Relaxed structures from a DFT study of COOH adsorbed on Ni/Si-terminated NiSi(111)

They can include metastable forms and reference structures, such as a clean host or a free molecule. Learned potentials proposed many of the starting structures, and made any amorphous part.

A slab (CHNi42O2Si48), relaxed in rev-vdW-DF2 with the first 51 atoms held:
94
Lattice="12.2077 0 0 -3.6401 9.4845 0 0 0 25" pbc="T T F"
Si 10.925 0.632 6
Si 5.643 3.794 6
Si 0.36 6.955 6
Ni 10.224 2.833 6.214
Ni 4.942 5.995 6.214
Ni -0.341 9.156 6.214
Si 5.426 0.475 6.349
Si 0.144 3.637 6.349
Si 7.069 6.798 6.349
Si 1.746 1.488 6.425
Si 8.671 4.65 6.425
Si 3.389 7.811 6.425
Ni 3.874 2.291 6.56
Ni -1.409 5.453 6.56
Ni 5.516 8.614 6.56
Si 8.455 1.331 6.774
Si 3.172 4.492 6.774
Si -2.11 7.654 6.774
Ni 6.365 2.25 7.511
Ni 1.083 5.412 7.511
Ni 8.008 8.573 7.511
Ni -0.119 1.743 7.78
Ni 6.806 4.905 7.78
Ni 1.523 8.066 7.78
Si 9.998 2.662 8.517
Si 4.716 5.824 8.517
Si -0.567 8.985 8.517
Ni 2.372 1.702 8.731
Ni 9.297 4.863 8.731
Ni 4.015 8.025 8.731
Si 6.102 0.357 8.942
Si 4.499 2.505 8.866
Si 0.82 3.518 8.942
Si -0.783 5.667 8.866
Si 7.745 6.68 8.942
Si 6.142 8.828 8.866
Ni 8.229 1.16 9.077
Ni 2.947 4.321 9.077
Ni -2.336 7.483 9.077
Si 0.603 0.2 9.291
Si 7.528 3.361 9.291
Si 2.246 6.522 9.291
Ni 10.721 1.119 10.028
Ni 5.438 4.28 10.028
Ni 0.156 7.441 10.028
Ni 4.236 0.612 10.296
Ni -1.046 3.773 10.296
Ni 5.879 6.934 10.296
Si 2.147 1.531 11.033
Si 9.072 4.692 11.033
Si 3.789 7.854 11.033
Ni 6.735 0.559 11.213
Ni 1.436 3.726 11.238
Ni 8.351 6.891 11.281
Si 8.868 1.36 11.409
Si 3.569 4.489 11.401
Si -1.707 7.647 11.419
Si 5.178 2.363 11.475
Si -0.095 5.525 11.519
Si 6.816 8.709 11.461
Ni 0.38 0.003 11.587
Ni 7.309 3.165 11.575
Ni 2.037 6.347 11.593
Si -0.316 2.226 11.792
Si 6.625 5.378 11.764
Si 1.325 8.559 11.778
Ni 4.472 6.271 12.543
Ni -0.808 9.444 12.532
Ni 9.78 3.143 12.556
Ni 3.292 2.577 12.832
Ni 4.927 8.945 12.807
Ni -1.973 5.766 12.887
Si 6.561 0.29 13.604
Si 1.293 3.423 13.636
Ni 5.731 2.503 13.706
Si 8.172 6.562 13.694
Ni 7.338 8.791 13.717
Ni 0.509 5.687 13.774
Si 7.865 3.174 13.934
Ni 6.425 4.991 13.934
Si -2.722 9.483 13.94
Si 9.508 1.215 14.012
Ni -0.491 1.838 13.981
Si 4.218 4.339 13.977
Si 2.671 6.392 14.045
Ni 1.13 8.187 13.953
Si -1.058 7.557 14.053
Si 4.198 0.887 14.226
Si -1.041 4.063 14.245
Si 5.743 7.234 14.182
C 3.567 6.954 15.664
O 4.819 7.27 15.725
H 2.005 6.818 16.697
O 2.96 7.005 16.841

A slab (CHNi42O2Si48), relaxed in rev-vdW-DF2 with the first 51 atoms held:
94
Lattice="12.2077 0 0 -3.6401 9.4845 0 0 0 25" pbc="T T F"
Si 10.925 0.632 6
Si 5.643 3.794 6
Si 0.36 6.955 6
Ni 10.224 2.833 6.214
Ni 4.942 5.995 6.214
Ni -0.341 9.156 6.214
Si 5.426 0.475 6.349
Si 0.144 3.637 6.349
Si 7.069 6.798 6.349
Si 1.746 1.488 6.425
Si 8.671 4.65 6.425
Si 3.389 7.811 6.425
Ni 3.874 2.291 6.56
Ni -1.409 5.453 6.56
Ni 5.516 8.614 6.56
Si 8.455 1.331 6.774
Si 3.172 4.492 6.774
Si -2.11 7.654 6.774
Ni 6.365 2.25 7.511
Ni 1.083 5.412 7.511
Ni 8.008 8.573 7.511
Ni -0.119 1.743 7.78
Ni 6.806 4.905 7.78
Ni 1.523 8.066 7.78
Si 9.998 2.662 8.517
Si 4.716 5.824 8.517
Si -0.567 8.985 8.517
Ni 2.372 1.702 8.731
Ni 9.297 4.863 8.731
Ni 4.015 8.025 8.731
Si 6.102 0.357 8.942
Si 4.499 2.505 8.866
Si 0.82 3.518 8.942
Si -0.783 5.667 8.866
Si 7.745 6.68 8.942
Si 6.142 8.828 8.866
Ni 8.229 1.16 9.077
Ni 2.947 4.321 9.077
Ni -2.336 7.483 9.077
Si 0.603 0.2 9.291
Si 7.528 3.361 9.291
Si 2.246 6.522 9.291
Ni 10.721 1.119 10.028
Ni 5.438 4.28 10.028
Ni 0.156 7.441 10.028
Ni 4.236 0.612 10.296
Ni -1.046 3.773 10.296
Ni 5.879 6.934 10.296
Si 2.147 1.531 11.033
Si 9.072 4.692 11.033
Si 3.789 7.854 11.033
Ni 6.725 0.559 11.228
Ni 8.367 6.877 11.23
Ni 1.419 3.719 11.258
Si 8.859 1.359 11.4
Si 3.57 4.503 11.415
Si -1.701 7.678 11.406
Si 5.166 2.37 11.491
Si -0.118 5.55 11.452
Si 6.803 8.688 11.467
Ni 7.307 3.17 11.583
Ni 2.022 6.33 11.582
Ni -3.259 9.467 11.55
Si -0.324 2.2 11.829
Si 6.604 5.386 11.796
Si 1.324 8.553 11.792
Ni 4.489 6.3 12.536
Ni -0.802 9.469 12.54
Ni 9.76 3.147 12.585
Ni -2.015 5.821 12.836
Ni 3.275 2.62 12.863
Ni 4.923 8.932 12.852
Si 6.543 0.289 13.628
Si 1.252 3.462 13.636
Si 8.183 6.606 13.634
Ni 5.713 2.524 13.719
Ni 0.446 5.699 13.681
Ni 7.365 8.833 13.684
Si 0.927 0.045 13.908
Si 2.586 6.375 13.94
Si 9.476 1.235 13.96
Si 7.841 3.22 13.956
Si 4.21 4.409 14.033
Ni 6.414 5.031 13.99
Si -1.062 7.579 14.034
Ni 1.143 8.186 13.982
Ni -0.528 1.901 14.129
Si 4.189 0.909 14.24
Si -1.144 4.201 14.167
Si 5.827 7.234 14.245
C -0.968 2.58 15.848
O -1.39 3.821 15.896
H 11.621 1.111 16.937
O 11.315 2.033 17.052

A slab (CHNi42O2Si48), relaxed in rev-vdW-DF2 with the first 51 atoms held:
94
Lattice="12.2077 0 0 -3.6401 9.4845 0 0 0 25" pbc="T T F"
Si 10.925 0.632 6
Si 5.643 3.794 6
Si 0.36 6.955 6
Ni 10.224 2.833 6.214
Ni 4.942 5.995 6.214
Ni -0.341 9.156 6.214
Si 5.426 0.475 6.349
Si 0.144 3.637 6.349
Si 7.069 6.798 6.349
Si 1.746 1.488 6.425
Si 8.671 4.65 6.425
Si 3.389 7.811 6.425
Ni 3.874 2.291 6.56
Ni -1.409 5.453 6.56
Ni 5.516 8.614 6.56
Si 8.455 1.331 6.774
Si 3.172 4.492 6.774
Si -2.11 7.654 6.774
Ni 6.365 2.25 7.511
Ni 1.083 5.412 7.511
Ni 8.008 8.573 7.511
Ni -0.119 1.743 7.78
Ni 6.806 4.905 7.78
Ni 1.523 8.066 7.78
Si 9.998 2.662 8.517
Si 4.716 5.824 8.517
Si -0.567 8.985 8.517
Ni 2.372 1.702 8.731
Ni 9.297 4.863 8.731
Ni 4.015 8.025 8.731
Si 6.102 0.357 8.942
Si 4.499 2.505 8.866
Si 0.82 3.518 8.942
Si -0.783 5.667 8.866
Si 7.745 6.68 8.942
Si 6.142 8.828 8.866
Ni 8.229 1.16 9.077
Ni 2.947 4.321 9.077
Ni -2.336 7.483 9.077
Si 0.603 0.2 9.291
Si 7.528 3.361 9.291
Si 2.246 6.522 9.291
Ni 10.721 1.119 10.028
Ni 5.438 4.28 10.028
Ni 0.156 7.441 10.028
Ni 4.236 0.612 10.296
Ni -1.046 3.773 10.296
Ni 5.879 6.934 10.296
Si 2.147 1.531 11.033
Si 9.072 4.692 11.033
Si 3.789 7.854 11.033
Ni 6.719 0.544 11.241
Ni 1.435 3.717 11.225
Ni 8.371 6.902 11.251
Si 8.86 1.327 11.42
Si 3.561 4.468 11.417
Si -1.696 7.667 11.422
Si 5.169 2.36 11.489
Si -0.1 5.524 11.494
Si 6.816 8.699 11.488
Ni 0.375 0.004 11.591
Ni 7.32 3.156 11.58
Ni 2.035 6.322 11.576
Si 6.663 5.383 11.706
Si -0.3 2.229 11.794
Si 1.297 8.547 11.791
Ni 9.793 3.117 12.531
Ni 4.514 6.242 12.46
Ni -0.828 9.466 12.56
Ni 3.304 2.637 12.903
Ni -1.978 5.763 12.857
Ni 4.917 8.896 12.85
Si 6.532 0.219 13.64
Ni 5.752 2.47 13.717
Si 1.302 3.464 13.655
Ni 0.507 5.699 13.719
Si 8.204 6.588 13.673
Ni 6.589 4.899 13.831
Ni 7.308 8.76 13.77
Si 2.623 6.628 13.908
Si 9.531 1.185 14.013
Ni -0.487 1.841 13.979
Si 7.904 3.034 13.958
Si 4.363 4.381 14.028
Si -1.098 7.541 14.049
Ni 1.055 8.24 13.985
Si -2.753 9.478 13.956
Si 4.173 0.939 14.246
Si -1.036 4.067 14.209
Si 5.742 7.118 14.194
C 3.758 5.874 15.356
O 4.882 6.677 15.608
H 2.314 5.166 16.398
O 3.186 5.575 16.569

A slab (CHNi42O2Si48), relaxed in rev-vdW-DF2 with the first 51 atoms held:
94
Lattice="12.2077 0 0 -3.6401 9.4845 0 0 0 25" pbc="T T F"
Si 10.925 0.632 6
Si 5.643 3.794 6
Si 0.36 6.955 6
Ni 10.224 2.833 6.214
Ni 4.942 5.995 6.214
Ni -0.341 9.156 6.214
Si 5.426 0.475 6.349
Si 0.144 3.637 6.349
Si 7.069 6.798 6.349
Si 1.746 1.488 6.425
Si 8.671 4.65 6.425
Si 3.389 7.811 6.425
Ni 3.874 2.291 6.56
Ni -1.409 5.453 6.56
Ni 5.516 8.614 6.56
Si 8.455 1.331 6.774
Si 3.172 4.492 6.774
Si -2.11 7.654 6.774
Ni 6.365 2.25 7.511
Ni 1.083 5.412 7.511
Ni 8.008 8.573 7.511
Ni -0.119 1.743 7.78
Ni 6.806 4.905 7.78
Ni 1.523 8.066 7.78
Si 9.998 2.662 8.517
Si 4.716 5.824 8.517
Si -0.567 8.985 8.517
Ni 2.372 1.702 8.731
Ni 9.297 4.863 8.731
Ni 4.015 8.025 8.731
Si 6.102 0.357 8.942
Si 4.499 2.505 8.866
Si 0.82 3.518 8.942
Si -0.783 5.667 8.866
Si 7.745 6.68 8.942
Si 6.142 8.828 8.866
Ni 8.229 1.16 9.077
Ni 2.947 4.321 9.077
Ni -2.336 7.483 9.077
Si 0.603 0.2 9.291
Si 7.528 3.361 9.291
Si 2.246 6.522 9.291
Ni 10.721 1.119 10.028
Ni 5.438 4.28 10.028
Ni 0.156 7.441 10.028
Ni 4.236 0.612 10.296
Ni -1.046 3.773 10.296
Ni 5.879 6.934 10.296
Si 2.147 1.531 11.033
Si 9.072 4.692 11.033
Si 3.789 7.854 11.033
Ni 6.72 0.565 11.24
Ni 8.378 6.883 11.216
Ni 1.418 3.728 11.281
Si 8.854 1.338 11.409
Si 3.571 4.48 11.419
Si -1.696 7.685 11.412
Si 5.188 2.366 11.526
Si -0.113 5.549 11.459
Si 6.822 8.686 11.47
Ni 0.385 0.003 11.568
Ni 7.32 3.178 11.578
Ni 2.023 6.325 11.589
Si -0.313 2.213 11.776
Si 6.614 5.389 11.768
Si 1.327 8.549 11.79
Ni 4.487 6.275 12.526
Ni 9.733 3.126 12.569
Ni -0.786 9.47 12.56
Ni -1.999 5.796 12.814
Ni 4.937 8.892 12.824
Ni 3.305 2.602 12.888
Si 6.587 0.261 13.637
Si 8.197 6.596 13.611
Si 1.244 3.397 13.692
Ni 0.439 5.642 13.703
Ni 7.374 8.825 13.698
Ni 5.807 2.521 13.778
Si 0.935 0.031 13.929
Ni 6.433 5.013 13.936
Si 2.582 6.324 13.938
Si 9.479 1.18 13.972
Ni -0.519 1.835 13.956
Si 4.239 4.391 14.04
Si -1.044 7.547 14.014
Ni 1.165 8.163 13.98
Si 7.969 3.241 14.129
Si 4.25 0.902 14.24
Si -1.158 4.09 14.17
Si 5.848 7.205 14.219
O 8.764 3.749 15.732
C 9.983 4.134 15.765
H -0.896 4.872 16.884
O 10.384 4.563 16.958

A slab (CHNi42O2Si48), relaxed in rev-vdW-DF2 with the first 51 atoms held:
94
Lattice="12.2077 0 0 -3.6401 9.4845 0 0 0 25" pbc="T T F"
Si 10.925 0.632 6
Si 5.643 3.794 6
Si 0.36 6.955 6
Ni 10.224 2.833 6.214
Ni 4.942 5.995 6.214
Ni -0.341 9.156 6.214
Si 5.426 0.475 6.349
Si 0.144 3.637 6.349
Si 7.069 6.798 6.349
Si 1.746 1.488 6.425
Si 8.671 4.65 6.425
Si 3.389 7.811 6.425
Ni 3.874 2.291 6.56
Ni -1.409 5.453 6.56
Ni 5.516 8.614 6.56
Si 8.455 1.331 6.774
Si 3.172 4.492 6.774
Si -2.11 7.654 6.774
Ni 6.365 2.25 7.511
Ni 1.083 5.412 7.511
Ni 8.008 8.573 7.511
Ni -0.119 1.743 7.78
Ni 6.806 4.905 7.78
Ni 1.523 8.066 7.78
Si 9.998 2.662 8.517
Si 4.716 5.824 8.517
Si -0.567 8.985 8.517
Ni 2.372 1.702 8.731
Ni 9.297 4.863 8.731
Ni 4.015 8.025 8.731
Si 6.102 0.357 8.942
Si 4.499 2.505 8.866
Si 0.82 3.518 8.942
Si -0.783 5.667 8.866
Si 7.745 6.68 8.942
Si 6.142 8.828 8.866
Ni 8.229 1.16 9.077
Ni 2.947 4.321 9.077
Ni -2.336 7.483 9.077
Si 0.603 0.2 9.291
Si 7.528 3.361 9.291
Si 2.246 6.522 9.291
Ni 10.721 1.119 10.028
Ni 5.438 4.28 10.028
Ni 0.156 7.441 10.028
Ni 4.236 0.612 10.296
Ni -1.046 3.773 10.296
Ni 5.879 6.934 10.296
Si 2.147 1.531 11.033
Si 9.072 4.692 11.033
Si 3.789 7.854 11.033
Ni 6.721 0.577 11.245
Ni 1.444 3.721 11.224
Ni 8.374 6.879 11.188
Si 8.86 1.355 11.393
Si 5.181 2.383 11.45
Si 3.576 4.513 11.399
Si -1.706 7.667 11.416
Si -0.118 5.53 11.491
Si 6.823 8.688 11.47
Ni 0.384 0.006 11.584
Ni 7.321 3.209 11.634
Ni 2.024 6.33 11.581
Si -0.315 2.227 11.789
Si 6.589 5.403 11.825
Si 1.319 8.547 11.79
Ni -0.792 9.465 12.536
Ni 9.761 3.128 12.551
Ni 4.476 6.297 12.568
Ni 3.305 2.611 12.845
Ni 4.922 8.934 12.793
Ni -2.022 5.782 12.854
Si 6.544 0.238 13.631
Si 1.278 3.458 13.624
Si 8.183 6.696 13.552
Ni 5.731 2.501 13.669
Ni 0.421 5.691 13.722
Ni 7.368 8.868 13.72
Si 2.55 6.381 13.948
Si 0.949 0.045 13.951
Si 9.561 1.165 14.016
Ni -0.472 1.873 13.982
Si 4.171 4.4 14.005
Si -1.085 7.577 14.034
Ni 1.123 8.19 13.985
Si 7.901 2.834 14.052
Ni 6.32 5.162 14.092
Si 4.188 0.91 14.238
Si -1.099 4.079 14.199
Si 5.755 7.363 14.26
O 8.194 3.76 15.552
C 7.399 4.792 15.573
O 7.486 5.449 16.722
H 6.884 6.222 16.661
